Relaxed point defects in Al8P2S9 (C2)

Each is one defect in a periodic cell, named by the atoms that it adds and removes. Nearby atoms may have rearranged, and its site needn't be the most stable one. Unless it was free, the lattice is the bulk crystal's, which may come from another functional.

One S vacancy (Al24P6S26, charge +2), relaxed in r2SCAN:
56
Lattice="-5.8888 8.0551 0.0362 -5.8888 -8.0551 0.0362 -3.6145 0 13.12" pbc="T T T"
S -5.886 -2.574 0.036
S -5.885 2.776 0.037
S -9.519 -2.577 1.211
S -3.486 0.025 1.228
S -9.476 2.668 1.251
Al -5.238 -1.255 1.65
Al -5.263 4.091 1.668
Al -11.06 1.671 2.268
S -7.122 -0.072 2.446
S -7.172 -5.417 2.489
S -7.135 5.286 2.484
Al -8.871 -1.455 2.938
Al -3.055 1.198 2.984
Al -8.897 3.931 2.971
P -4.779 -2.687 3.562
P -4.785 2.685 3.577
P -10.669 -0.068 3.714
Al -6.577 1.301 4.133
Al -6.575 -4.019 4.2
Al -6.622 6.63 4.203
S -8.295 -2.696 4.867
S -2.398 -0.036 4.872
S -8.293 2.642 4.86
Al -10.086 -4.012 5.398
Al -4.2 -1.341 5.367
Al -10.066 1.355 5.486
S -5.936 -5.32 6.01
S -5.951 0.032 5.968
S -5.938 5.392 6.024
S -9.454 -5.32 7.178
S -9.439 0.028 7.221
S -9.451 5.39 7.164
Al -5.319 1.35 7.706
Al -5.3 -4.018 7.794
Al -11.188 -1.345 7.824
S -7.09 -2.701 8.325
S -12.989 -0.038 8.319
S -7.093 2.638 8.327
Al -8.815 -4.022 8.988
Al -8.765 6.625 8.985
Al -8.812 1.298 9.053
P -4.718 -0.076 9.478
P -10.607 -2.688 9.631
P -10.601 2.682 9.617
Al -12.336 1.198 10.206
Al -6.492 3.93 10.214
Al -6.521 -1.457 10.252
S -8.221 -5.419 10.699
S -8.27 -0.073 10.742
S -8.254 5.282 10.707
Al -4.33 1.665 10.921
Al -10.153 -1.256 11.543
Al -10.126 4.089 11.526
S -5.916 2.663 11.933
S -5.873 -2.58 11.978
S -11.904 0.026 11.962

One S vacancy (Al24P6S26, charge -2), loosely relaxed in r2SCAN:
56
Lattice="-5.8888 8.0551 0.0362 -5.8888 -8.0551 0.0362 -3.6145 0 13.12" pbc="T T T"
S -5.931 -7.866 0.056
S -9.381 -2.751 1.24
S -3.533 -0.043 1.337
S -9.453 2.693 1.328
Al -5.236 4.046 1.625
Al -5.235 -1.382 1.777
Al -11.17 1.394 1.821
S -7.093 -0.197 2.522
S -7.08 5.232 2.486
S -7.012 -5.491 2.829
Al -8.831 -1.652 3.04
Al -2.934 1.23 3
Al -8.856 3.869 3.051
P -10.567 -0.153 3.563
P -4.75 2.637 3.552
P -4.741 -2.806 3.698
Al -6.518 1.247 4.142
Al -6.503 6.64 4.136
Al -6.05 -4.498 4.837
S -8.208 -2.864 4.894
S -2.313 -0.071 4.869
S -8.17 2.584 4.869
Al -10.239 1.534 5.174
Al -10.044 -4.004 5.364
Al -4.112 -1.367 5.38
S -5.852 0.038 6.004
S -5.929 5.392 6.005
S -9.582 0.168 7.085
S -9.48 -5.283 7.211
S -9.484 5.431 7.223
Al -5.587 -3.927 7.417
Al -11.205 -1.276 7.764
Al -5.314 1.373 7.781
S -13.033 -0.01 8.331
S -7.126 2.666 8.296
S -7.233 -2.563 8.374
Al -8.953 1.387 8.919
Al -8.873 -3.97 9.031
Al -8.867 6.702 9.007
P -10.736 2.819 9.411
P -10.669 -2.612 9.606
P -4.745 0.043 9.595
Al -6.557 -1.363 10.223
Al -12.384 1.319 10.17
Al -6.525 3.961 10.175
S -8.286 -5.393 10.674
S -8.338 0.055 10.654
S -8.3 5.318 10.682
Al -10.206 4.13 11.403
Al -10.127 -6.579 11.519
Al -10.147 -1.175 11.507
S -5.961 -2.571 11.921
S -11.87 0.128 11.907
S -5.954 2.779 11.895
S -9.548 2.823 13.049
S -9.473 -2.51 13.107

One S vacancy (Al24P6S26, charge +1, atomic moments summing to 0.3 μB), loosely relaxed in r2SCAN:
56
Lattice="-5.8888 8.0551 0.0362 -5.8888 -8.0551 0.0362 -3.6145 0 13.12" pbc="T T T"
S -9.5 -2.624 1.221
S -3.513 0.002 1.223
S -9.461 2.64 1.233
Al -5.253 -1.276 1.674
Al -5.272 4.081 1.683
S -7.227 -5.424 2.459
S -7.132 -0.091 2.462
Al -10.992 1.839 2.532
S -7.146 5.248 2.496
Al -8.879 -1.493 2.959
Al -3.048 1.189 2.966
Al -8.929 3.871 2.974
P -4.784 -2.706 3.566
P -4.786 2.659 3.581
P -10.67 -0.134 3.702
Al -6.588 1.293 4.141
Al -6.527 -4.125 4.186
Al -6.617 6.611 4.187
S -8.269 -2.745 4.859
S -2.401 -0.05 4.864
S -8.26 2.647 4.884
Al -4.204 -1.349 5.346
Al -10.14 1.436 5.348
Al -10.075 -4.016 5.384
S -5.938 0.034 5.982
S -5.933 5.385 6.026
S -5.996 -5.321 6.09
S -9.45 -5.329 7.175
S -9.469 0.093 7.163
S -9.456 5.393 7.162
Al -5.322 1.365 7.712
Al -5.311 -4.005 7.806
Al -11.162 -1.315 7.786
S -7.1 -2.685 8.343
S -12.99 -0.04 8.319
S -7.104 2.646 8.327
Al -8.828 -4.015 8.976
Al -8.836 1.298 9.012
Al -8.768 6.626 8.978
P -4.708 -0.058 9.487
P -10.603 -2.657 9.614
P -10.597 2.701 9.631
Al -12.327 1.205 10.197
Al -6.474 3.939 10.196
Al -6.514 -1.441 10.255
S -8.208 -5.405 10.688
S -8.272 -0.058 10.718
S -8.241 5.283 10.696
Al -4.313 1.678 10.937
Al -10.146 -1.245 11.539
Al -10.119 4.101 11.534
S -5.903 2.689 11.929
S -5.86 -2.558 11.984
S -11.901 0.032 11.954
S -9.501 -2.57 13.144
S -9.48 2.777 13.143

One S vacancy (Al24P6S26, charge -1, atomic moments summing to 0.4 μB), relaxed in r2SCAN:
56
Lattice="-5.8888 8.0551 0.0362 -5.8888 -8.0551 0.0362 -3.6145 0 13.12" pbc="T T T"
S -5.931 -7.877 0.07
S -9.397 -2.706 1.28
S -3.532 -0.01 1.324
S -9.441 2.712 1.296
Al -5.248 4.072 1.635
Al -5.253 -1.326 1.747
Al -11.143 1.407 1.792
S -7.111 -0.144 2.524
S -7.099 5.264 2.479
S -7.008 -5.487 2.823
Al -2.96 1.235 3.01
Al -8.872 3.904 3.012
Al -8.828 -1.587 3.052
P -10.593 -0.094 3.6
P -4.766 2.662 3.566
P -4.762 -2.766 3.663
Al -6.524 6.654 4.144
Al -6.548 1.282 4.163
Al -6.237 -4.324 4.721
S -8.198 -2.839 4.926
S -2.332 -0.056 4.879
S -8.231 2.636 4.877
Al -10.214 1.508 5.275
Al -10.049 -4.016 5.388
Al -4.137 -1.344 5.369
S -5.879 0.051 6.005
S -5.916 5.4 5.998
S -9.564 0.154 7.1
S -9.466 -5.314 7.197
S -9.481 5.418 7.183
Al -5.489 -4.004 7.448
Al -11.204 -1.297 7.781
Al -5.313 1.364 7.79
S -7.185 -2.653 8.32
S -13.031 -0.036 8.327
S -7.121 2.662 8.293
Al -8.907 1.36 8.947
Al -8.858 -4.013 9.025
Al -8.864 6.675 9.003
P -10.708 2.768 9.424
P -10.643 -2.636 9.604
P -4.733 0.021 9.587
Al -6.526 -1.413 10.184
Al -12.384 1.282 10.18
Al -6.504 3.944 10.182
S -8.304 -0.011 10.638
S -8.279 -5.425 10.675
S -8.287 5.298 10.675
Al -10.191 4.123 11.411
Al -10.138 -1.201 11.505
Al -4.242 1.456 11.485
S -5.975 -2.61 11.901
S -11.852 0.107 11.918
S -5.953 2.763 11.908
S -9.482 -2.515 13.128
S -9.526 2.831 13.064

One P vacancy (Al24P5S27, charge +3), loosely relaxed in r2SCAN:
56
Lattice="-5.8888 8.0551 0.0362 -5.8888 -8.0551 0.0362 -3.6145 0 13.12" pbc="T T T"
S -5.553 2.864 0.049
Al -6.339 -4.645 0.524
S -5.458 -6.836 0.651
S -9.923 2.826 0.854
S -3.557 0.078 1.152
Al -5.152 -1.289 1.798
Al -5.68 4.054 1.859
S -10.519 -1.945 2.258
S -7.663 -4.57 2.443
S -7.173 -0.388 2.495
S -7.516 5.104 2.568
Al -3.221 1.254 2.936
Al -8.463 -2.239 2.982
Al -9.145 3.664 2.99
P -4.795 -2.758 3.658
P -5 2.59 3.652
Al -11.935 -1.199 4.099
Al -6.693 1.053 4.229
Al -6.575 -4.002 4.441
S -2.247 0.005 4.625
S -8.653 2.146 4.622
S -8.332 -2.757 5.179
Al -10.497 0.835 5.233
Al -3.97 -1.334 5.345
Al -10.178 -4.127 5.478
S -5.954 5.39 5.919
S -5.966 -5.432 6.041
S -5.81 -0.084 6.05
S -9.445 -0.054 7.143
S -9.395 -5.43 7.185
S -9.313 5.352 7.15
Al -5.173 -4.088 7.737
Al -11.144 -1.428 7.748
Al -5.182 1.232 7.839
S -6.952 -2.761 8.337
S -12.918 -0.103 8.305
S -6.968 2.528 8.391
Al -8.704 -4.097 8.925
Al -8.756 1.198 8.955
Al -8.678 6.564 9.006
P -10.518 -2.769 9.56
P -10.458 2.643 9.592
P -4.558 -0.119 9.677
Al -12.21 1.175 10.136
Al -6.389 3.894 10.188
Al -6.383 -1.552 10.27
S -8.059 -5.455 10.611
S -8.174 -0.145 10.693
S -8.121 5.235 10.742
Al -10.108 -1.242 11.34
Al -9.774 -6.681 11.429
Al -10.013 4.046 11.521
S -11.799 0.01 11.928
S -5.795 -2.678 12.029
S -5.612 2.705 12.002
S -9.469 -2.496 13.131

One P vacancy (Al24P5S27, charge -3), relaxed in r2SCAN:
56
Lattice="-5.8888 8.0551 0.0362 -5.8888 -8.0551 0.0362 -3.6145 0 13.12" pbc="T T T"
S -5.791 -7.786 0.104
S -5.852 2.925 0.115
S -9.455 3.078 1.121
S -3.475 0.02 1.281
S -9.499 -2.516 1.394
Al -5.17 -1.311 1.726
Al -11.024 1.635 1.801
Al -5.309 4.242 1.812
S -7.238 -5.335 2.491
S -6.988 -0.131 2.457
S -7.092 5.382 2.754
Al -3.019 1.273 3.001
Al -8.87 3.912 3.043
Al -8.894 -1.305 3.131
P -4.799 -2.737 3.631
P -4.829 2.693 3.625
Al -10.302 0.551 3.95
Al -6.649 1.306 4.133
Al -6.586 -4.145 4.289
Al -6.353 6.949 4.374
S -8.564 2.318 4.692
S -8.272 -2.765 4.94
S -2.486 0.005 4.909
Al -10.102 -3.981 5.426
Al -4.239 -1.318 5.362
S -5.987 -5.378 6.047
S -5.976 0.058 6.024
S -5.961 5.361 6.134
S -9.494 -5.319 7.211
S -9.47 -0.017 7.185
S -9.505 5.427 7.191
Al -5.35 -4.092 7.7
Al -11.101 -1.336 7.838
Al -5.329 1.351 7.778
S -7.142 2.608 8.321
S -7.095 -2.732 8.361
S -12.973 -0.083 8.383
Al -8.889 1.196 8.936
Al -8.825 -4.062 9.023
Al -8.83 6.663 9.005
P -4.704 0.012 9.58
P -10.584 2.688 9.599
P -10.608 -2.712 9.654
Al -6.476 -1.436 10.198
Al -12.334 1.229 10.218
Al -6.477 3.879 10.183
S -8.229 -5.46 10.672
S -8.236 -0.062 10.717
S -8.238 5.271 10.672
Al -10.092 -6.619 11.54
Al -10.089 -1.262 11.518
Al -10.103 4.101 11.512
S -5.875 -2.592 11.919
S -5.956 2.698 11.916
S -11.79 0.058 11.955
S -9.461 -2.547 13.15

One P vacancy (Al24P5S27, charge +1), loosely relaxed in r2SCAN:
56
Lattice="-5.8888 8.0551 0.0362 -5.8888 -8.0551 0.0362 -3.6145 0 13.12" pbc="T T T"
S -5.873 2.834 0.106
S -5.804 -7.334 0.171
S -6.093 -2.76 0.294
Al -5.558 -5.25 0.871
S -3.468 -0.03 1.188
S -9.933 -2.17 1.328
S -9.298 2.929 1.297
Al -5.113 -1.334 1.781
Al -5.395 4.176 1.758
S -7.033 -0.155 2.396
S -7.2 -5.254 2.576
Al -8.308 -1.997 2.646
S -7.066 5.432 2.761
Al -3.028 1.232 2.908
Al -8.841 3.996 3.119
P -4.833 2.657 3.553
P -4.75 -2.689 3.711
Al -6.615 1.231 4.156
Al -6.504 -4.088 4.349
Al -12.163 -1.062 4.36
S -8.277 -2.701 4.83
S -2.366 0.068 4.843
S -8.507 2.321 4.777
Al -10.391 0.943 5.225
Al -10.118 -4.026 5.368
Al -4.105 -1.28 5.427
S -5.913 0.021 5.999
S -5.906 5.422 6.029
S -5.94 -5.424 6.064
S -9.473 -5.344 7.127
S -9.496 -0.04 7.173
S -9.416 5.386 7.195
Al -5.246 -4.096 7.796
Al -5.319 1.348 7.76
Al -11.164 -1.407 7.88
S -7.066 -2.783 8.263
S -7.153 2.573 8.312
S -12.969 -0.103 8.39
Al -8.78 -4.126 8.957
Al -8.855 1.197 9.02
Al -8.814 6.633 9.037
P -4.733 -0.044 9.532
P -10.592 -2.814 9.633
P -10.586 2.618 9.654
Al -6.478 -1.514 10.165
Al -6.549 3.873 10.172
Al -12.336 1.151 10.281
S -8.251 -5.516 10.619
S -8.293 -0.223 10.709
S -8.269 5.269 10.724
Al -4.303 1.413 11.361
Al -10.152 -1.437 11.517
Al -10.128 4.069 11.539
S -5.929 -2.641 11.923
S -5.999 2.71 11.91
S -11.787 -0.064 12.009

One P vacancy (Al24P5S27, charge -1), relaxed in r2SCAN:
56
Lattice="-5.8888 8.0551 0.0362 -5.8888 -8.0551 0.0362 -3.6145 0 13.12" pbc="T T T"
S -5.857 -7.801 0.388
S -9.464 -2.692 1.29
S -3.75 0.099 1.276
S -9.416 2.811 1.281
Al -5.285 4.035 1.656
Al -5.453 -1.22 1.75
Al -5.227 -6.392 2.015
S -7.078 5.295 2.44
S -7.226 -5.3 2.518
S -7.415 -0.186 2.688
Al -2.991 1.224 2.976
Al -8.86 3.998 3.002
Al -9.351 -1.584 3.159
P -4.791 -2.639 3.599
P -4.812 2.624 3.611
Al -6.048 6.585 4.008
Al -6.631 -3.964 4.231
Al -6.639 1.282 4.201
S -2.116 -0.119 4.692
Al -10.311 1.443 4.81
S -8.313 2.676 4.879
S -8.375 -2.724 4.992
Al -4.006 -1.287 5.319
Al -10.123 -4.084 5.464
S -5.978 -5.263 5.981
S -5.771 0.051 6.023
S -5.967 5.347 6.025
S -9.608 0.123 6.91
S -9.418 -5.363 7.238
S -9.427 5.442 7.184
Al -5.291 -4.008 7.726
Al -11.163 -1.333 7.736
Al -5.231 1.304 7.858
S -7.084 -2.725 8.326
S -12.986 -0.064 8.335
S -7.062 2.587 8.284
Al -8.868 1.252 8.803
Al -8.788 6.652 9.046
Al -8.799 -4.071 9.054
P -10.581 2.67 9.54
P -10.596 -2.686 9.576
P -4.646 -0.015 9.698
Al -6.458 -1.456 10.207
Al -12.348 1.236 10.193
Al -6.446 3.871 10.176
S -8.292 -0.099 10.534
S -8.222 -5.465 10.729
S -8.222 5.232 10.687
Al -10.137 -1.249 11.475
Al -10.11 4.063 11.477
Al -10.041 -6.65 11.697
S -5.911 -2.66 11.921
S -11.853 0.043 11.925
S -5.9 2.711 11.924
S -9.495 2.748 13.104
S -9.525 -2.506 13.151

One P vacancy (Al24P5S27, charge +2, atomic moments summing to 0.6 μB), loosely relaxed in r2SCAN:
56
Lattice="-5.8888 8.0551 0.0362 -5.8888 -8.0551 0.0362 -3.6145 0 13.12" pbc="T T T"
S -5.628 2.888 0.069
S -6.181 -2.555 0.196
S -5.787 -7.17 0.435
Al -6.098 -4.893 0.572
S -9.733 2.971 1.033
S -3.558 0.06 1.143
Al -5.162 -1.281 1.799
Al -5.605 4.117 1.861
S -10.364 -1.954 2.188
S -7.553 -4.729 2.467
S -7.139 -0.314 2.498
S -7.371 5.262 2.655
Al -8.305 -2.282 2.862
Al -3.151 1.278 2.905
Al -9.056 3.81 3.009
P -4.944 2.618 3.628
P -4.781 -2.707 3.684
Al -11.905 -1.211 4.039
Al -6.671 1.125 4.213
Al -6.524 -4.043 4.432
S -2.244 0.036 4.643
S -8.593 2.244 4.665
S -8.265 -2.751 5.105
Al -10.433 0.861 5.181
Al -10.119 -4.09 5.442
Al -3.983 -1.274 5.353
S -5.896 5.417 5.91
S -5.935 -5.456 6.048
S -5.837 -0.04 6.034
S -9.442 -0.04 7.144
S -9.333 5.368 7.142
S -9.415 -5.417 7.174
Al -5.177 -4.097 7.741
Al -11.131 -1.418 7.761
Al -5.234 1.273 7.806
S -6.991 -2.805 8.323
S -12.921 -0.109 8.325
S -7.024 2.543 8.406
Al -8.734 -4.138 8.955
Al -8.792 1.19 8.983
Al -8.712 6.579 8.997
P -10.536 -2.778 9.569
P -4.633 -0.126 9.591
P -10.5 2.638 9.616
Al -6.422 -1.56 10.222
Al -12.255 1.168 10.182
Al -6.418 3.898 10.214
S -8.151 -5.52 10.633
S -8.209 -0.183 10.709
S -8.166 5.255 10.735
Al -9.944 -6.763 11.415
Al -10.127 -1.314 11.396
Al -10.051 4.065 11.526
S -5.842 -2.656 12
S -11.779 0.002 11.955
S -5.661 2.746 11.992

One P vacancy (Al24P5S27, charge -2, atomic moments summing to 0.4 μB), loosely relaxed in r2SCAN:
56
Lattice="-5.8888 8.0551 0.0362 -5.8888 -8.0551 0.0362 -3.6145 0 13.12" pbc="T T T"
S -5.804 -7.838 0.138
S -5.843 2.944 0.125
S -9.424 2.907 1.237
S -3.469 0.031 1.259
S -9.496 -2.452 1.425
Al -5.212 -6.451 1.744
Al -5.17 -1.289 1.698
Al -5.299 4.274 1.797
S -6.981 -0.084 2.45
S -7.155 -5.412 2.554
S -7.107 5.406 2.727
Al -3.044 1.264 2.987
Al -8.838 -1.261 3.146
Al -8.866 3.932 3.087
P -4.796 -2.711 3.613
P -4.803 2.729 3.608
Al -6.615 1.343 4.139
Al -6.556 -4.11 4.308
Al -10.239 0.519 4.285
Al -6.438 6.957 4.356
S -8.516 2.374 4.751
S -8.253 -2.746 4.944
S -2.508 0.025 4.915
Al -10.084 -3.973 5.428
Al -4.262 -1.31 5.37
S -5.954 -5.386 6.02
S -5.98 0.077 6.023
S -5.965 5.376 6.079
S -9.547 0.008 7.044
S -9.486 -5.315 7.211
S -9.518 5.432 7.183
Al -5.35 -4.097 7.7
Al -11.135 -1.345 7.812
Al -5.323 1.357 7.788
S -7.104 -2.75 8.339
S -7.141 2.616 8.298
S -12.986 -0.084 8.371
Al -8.905 1.21 8.845
Al -8.827 -4.071 9.038
Al -8.837 6.659 9.007
P -10.618 -2.713 9.631
P -4.712 0.004 9.592
P -10.586 2.676 9.584
Al -6.483 -1.462 10.186
Al -12.333 1.216 10.217
Al -6.484 3.871 10.183
S -8.272 -0.088 10.602
S -8.234 -5.483 10.683
S -8.245 5.265 10.667
Al -10.093 -1.271 11.498
Al -4.204 1.414 11.511
Al -10.106 4.096 11.503
S -5.902 -2.623 11.915
S -5.939 2.697 11.919
S -11.79 0.049 11.956
S -9.421 -2.548 13.133

One Al vacancy (Al23P6S27, charge -3), loosely relaxed in r2SCAN:
56
Lattice="-5.8888 8.0551 0.0362 -5.8888 -8.0551 0.0362 -3.6145 0 13.12" pbc="T T T"
S -5.853 -7.906 0.044
S -9.427 -2.668 1.263
S -3.586 0.032 1.26
S -9.493 2.76 1.291
Al -5.286 -1.29 1.735
Al -5.273 4.128 1.689
Al -11.102 1.341 1.853
S -7.121 -5.463 2.525
S -7.129 -0.107 2.518
S -7.134 5.285 2.474
Al -9.029 -1.384 2.986
Al -2.998 1.243 2.967
Al -8.855 3.825 3.089
P -4.78 -2.729 3.593
P -4.774 2.673 3.567
P -10.62 0.069 3.755
Al -6.463 6.718 4.094
Al -6.649 1.388 4.151
Al -6.568 -4.109 4.274
S -8.314 -2.715 4.846
S -2.381 -0.064 4.821
S -8.245 2.669 4.889
Al -4.188 -1.332 5.334
Al -10.101 -3.986 5.375
S -5.897 0.075 5.975
S -5.933 5.423 6.004
S -6.047 -5.292 6.063
S -9.497 -5.301 7.181
S -9.449 0.03 7.201
S -9.492 5.436 7.183
Al -5.362 -4.047 7.703
Al -11.096 -1.286 7.769
Al -5.32 1.351 7.764
S -7.11 -2.689 8.35
S -12.988 -0.064 8.336
S -7.117 2.614 8.332
Al -8.83 -4.04 8.998
Al -8.879 1.214 8.952
Al -8.822 6.673 8.995
P -10.621 -2.689 9.599
P -4.704 0.012 9.578
P -10.6 2.698 9.582
Al -6.49 -1.424 10.209
Al -12.351 1.241 10.178
Al -6.477 3.901 10.179
S -8.245 -5.449 10.653
S -8.243 -0.046 10.741
S -8.256 5.278 10.667
Al -10.09 -6.624 11.525
Al -10.102 -1.261 11.491
Al -10.128 4.092 11.478
S -5.913 -2.621 11.917
S -11.819 0.05 11.909
S -5.912 2.74 11.917
S -9.493 -2.546 13.144
S -9.486 2.825 13.135

One Al vacancy (Al23P6S27, charge -2, atomic moments summing to 0.5 μB), relaxed in r2SCAN:
56
Lattice="-5.8888 8.0551 0.0362 -5.8888 -8.0551 0.0362 -3.6145 0 13.12" pbc="T T T"
S -5.886 -7.875 0.037
S -5.889 -2.544 0.042
S -5.852 2.858 0.052
S -9.47 2.819 1.233
S -9.505 -2.539 1.284
S -3.536 0.036 1.252
Al -5.253 -6.557 1.683
Al -5.232 -1.29 1.718
Al -5.286 4.152 1.727
S -7.121 -5.408 2.532
S -7.078 -0.09 2.498
S -7.16 5.295 2.507
Al -8.844 -1.428 3.034
Al -2.987 1.251 2.96
Al -8.873 3.822 3.083
P -10.657 -0.038 3.503
P -4.762 -2.717 3.596
P -4.754 2.693 3.579
Al -6.619 1.387 4.16
Al -6.532 6.671 4.17
Al -6.524 -4.101 4.306
S -2.37 -0.044 4.838
S -8.346 2.542 4.829
S -8.274 -2.699 4.883
Al -10.084 -3.979 5.394
Al -4.185 -1.331 5.355
S -5.894 0.075 5.978
S -5.922 5.431 6.028
S -6.025 -5.337 6.052
S -9.497 -5.296 7.186
S -9.461 0.003 7.167
S -9.49 5.426 7.185
Al -5.358 -4.073 7.702
Al -11.101 -1.281 7.821
Al -5.329 1.358 7.773
S -7.139 2.605 8.326
S -7.1 -2.709 8.356
S -12.995 -0.067 8.359
Al -8.894 1.192 8.931
Al -8.828 -4.042 9.015
Al -8.831 6.666 9.007
P -10.633 -2.707 9.617
P -4.721 0.002 9.568
P -10.595 2.686 9.582
Al -6.497 -1.438 10.215
Al -12.349 1.237 10.201
Al -6.493 3.884 10.18
S -8.248 -5.455 10.665
S -8.252 -0.059 10.73
S -8.257 5.271 10.675
Al -10.11 -1.266 11.494
Al -4.231 1.44 11.454
Al -10.127 4.086 11.481
S -5.911 -2.629 11.926
S -11.822 0.043 11.931
S -5.948 2.722 11.925

One interstitial S atom (Al24P6S28, charge -2), relaxed in r2SCAN:
58
Lattice="-5.8888 8.0551 0.0362 -5.8888 -8.0551 0.0362 -3.6145 0 13.12" pbc="T T T"
S -5.945 -2.537 0.099
S -5.877 2.764 0.078
S -9.636 -2.498 0.996
S -3.54 0.116 1.23
S -9.467 2.749 1.249
Al -5.251 -1.181 1.659
Al -11.156 1.408 1.682
Al -5.247 4.12 1.679
S -7.102 -5.471 2.41
S -7.101 0.05 2.389
S -7.116 5.332 2.439
Al -8.913 -1.352 2.686
Al -8.869 3.97 2.931
Al -3.04 1.32 2.958
P -4.71 -2.615 3.523
P -10.67 0.012 3.587
P -4.756 2.785 3.652
Al -6.506 -3.994 3.985
Al -6.549 1.358 4.139
Al -6.595 6.695 4.15
S -8.295 -2.779 4.281
S -2.413 0.017 4.815
S -8.291 2.693 4.821
Al -10.145 1.472 5.337
Al -4.205 -1.296 5.364
Al -10.062 -3.866 5.573
S -5.952 -5.153 5.922
S -6.192 5.381 5.931
S -6.03 -0.014 5.957
S -9.06 -2.495 7.041
S -9.587 -5.559 7.168
S -9.731 0.42 7.24
S -9.434 5.45 7.158
Al -11.032 -1.539 7.736
Al -5.185 -4.046 7.827
Al -5.394 1.23 7.808
S -12.942 -0.143 8.354
S -7.136 2.596 8.376
Al -8.93 -3.968 8.806
S -6.786 -2.864 8.754
Al -8.804 6.676 9.029
Al -8.843 1.305 9.123
P -4.715 -0.04 9.626
P -10.745 -2.76 9.74
P -10.605 2.665 9.702
Al -12.429 1.221 10.175
Al -6.555 3.869 10.302
Al -6.386 -1.462 10.46
S -8.294 -5.411 10.553
S -8.305 -0.2 10.692
S -8.356 5.227 10.686
Al -10.075 -6.572 11.454
Al -10.221 -1.306 11.526
Al -10.207 4.088 11.604
S -11.846 0.107 11.953
S -6.004 2.602 11.963
S -5.877 -2.577 12.234
S -9.438 -7.896 13.075

One interstitial P atom (Al24P7S27, charge +1), relaxed in r2SCAN:
58
Lattice="-5.8888 8.0551 0.0362 -5.8888 -8.0551 0.0362 -3.6145 0 13.12" pbc="T T T"
S -5.905 -2.563 0.059
S -6.129 2.885 0.162
S -3.884 -4.887 1.043
S -3.541 0.079 1.2
S -9.413 -2.691 1.254
P -7.856 2.123 1.345
Al -5.305 -6.63 1.629
Al -5.099 -1.379 1.717
Al -5.263 4.2 1.828
S -7.103 -5.431 2.479
S -7.072 5.448 2.48
S -6.94 -0.347 2.731
Al -2.991 1.241 2.94
Al -8.864 -1.522 2.999
Al -8.63 3.84 2.973
P -4.586 -2.778 3.615
P -10.557 0.067 3.572
P -4.762 2.678 3.602
Al -6.469 -4.055 4.157
Al -6.529 1.285 4.21
Al -6.486 6.784 4.176
S -8.234 -2.763 4.886
S -2.34 0.019 4.852
S -8.211 2.634 4.955
Al -10.04 -4.03 5.428
Al -4.119 -1.334 5.378
Al -10.031 1.372 5.429
S -5.901 -5.338 6.003
S -5.855 0.027 6.043
S -5.867 5.457 5.972
S -9.438 -5.328 7.205
S -9.442 0.037 7.195
S -9.424 5.398 7.21
Al -5.292 -4.013 7.769
Al -11.172 -1.347 7.834
Al -5.264 1.334 7.806
S -7.093 -2.724 8.311
S -13.001 -0.088 8.347
S -7.069 2.633 8.331
Al -8.803 -4.07 9.032
Al -8.794 1.296 9.019
Al -8.814 6.633 9.062
P -10.596 -2.709 9.624
P -4.697 -0.025 9.597
P -10.612 2.652 9.586
Al -6.491 -1.439 10.187
Al -12.386 1.201 10.204
Al -6.456 3.883 10.229
S -8.25 -5.473 10.69
S -8.247 -0.071 10.708
S -8.26 5.234 10.757
Al -10.211 4.135 11.4
Al -10.094 -1.278 11.506
Al -4.23 1.399 11.477
S -5.972 -2.627 11.927
S -11.817 0.016 11.918
S -5.945 2.693 11.961
S -15.287 0.09 13.155

One interstitial P atom (Al24P7S27, charge +3), loosely relaxed in r2SCAN:
58
Lattice="-5.8888 8.0551 0.0362 -5.8888 -8.0551 0.0362 -3.6145 0 13.12" pbc="T T T"
S -5.838 2.696 0.09
S -5.908 -2.674 0.153
S -6.103 -7.407 0.41
Al -6.315 -4.946 0.657
S -3.594 -0.009 1.248
S -9.564 -2.57 1.335
S -9.867 2.807 1.276
P -10.066 0.619 1.404
Al -5.311 4.041 1.725
Al -5.265 -1.288 1.84
S -7.201 5.254 2.437
S -7.152 -0.139 2.572
S -7.256 -5.366 2.695
Al -3.116 1.211 2.98
Al -8.935 3.934 3.063
Al -8.892 -1.561 3.152
P -10.653 -0.023 3.582
P -4.833 2.665 3.641
P -4.806 -2.714 3.686
Al -6.621 6.661 4.095
Al -6.566 1.257 4.245
Al -6.607 -4.033 4.353
S -2.394 -0.039 4.848
S -8.314 2.614 4.854
S -8.31 -2.709 5.064
Al -10.121 1.359 5.419
Al -10.113 -4.051 5.469
Al -4.154 -1.348 5.465
S -5.938 5.439 5.966
S -5.957 -5.371 6.096
S -5.923 -0.004 6.077
S -9.439 -5.39 7.212
S -9.448 0.027 7.183
S -9.392 5.329 7.216
Al -5.251 -4.072 7.847
Al -11.169 -1.367 7.802
Al -5.254 1.286 7.837
S -7.056 -2.783 8.385
S -12.968 -0.106 8.379
S -7.032 2.549 8.488
Al -8.77 -4.138 9.019
Al -8.797 1.207 9.081
Al -8.734 6.542 9.059
P -10.563 -2.761 9.607
P -4.675 -0.163 9.584
P -10.54 2.623 9.666
Al -12.268 1.143 10.233
Al -6.465 -1.569 10.3
Al -6.439 3.919 10.279
S -8.154 -5.523 10.717
S -8.236 -0.178 10.787
S -8.209 5.224 10.809
Al -4.058 1.267 11.297
Al -10.123 -1.365 11.481
Al -10.099 4.009 11.587
S -11.821 -0.067 11.988
S -5.663 2.688 12.041
S -5.869 -2.686 12.051
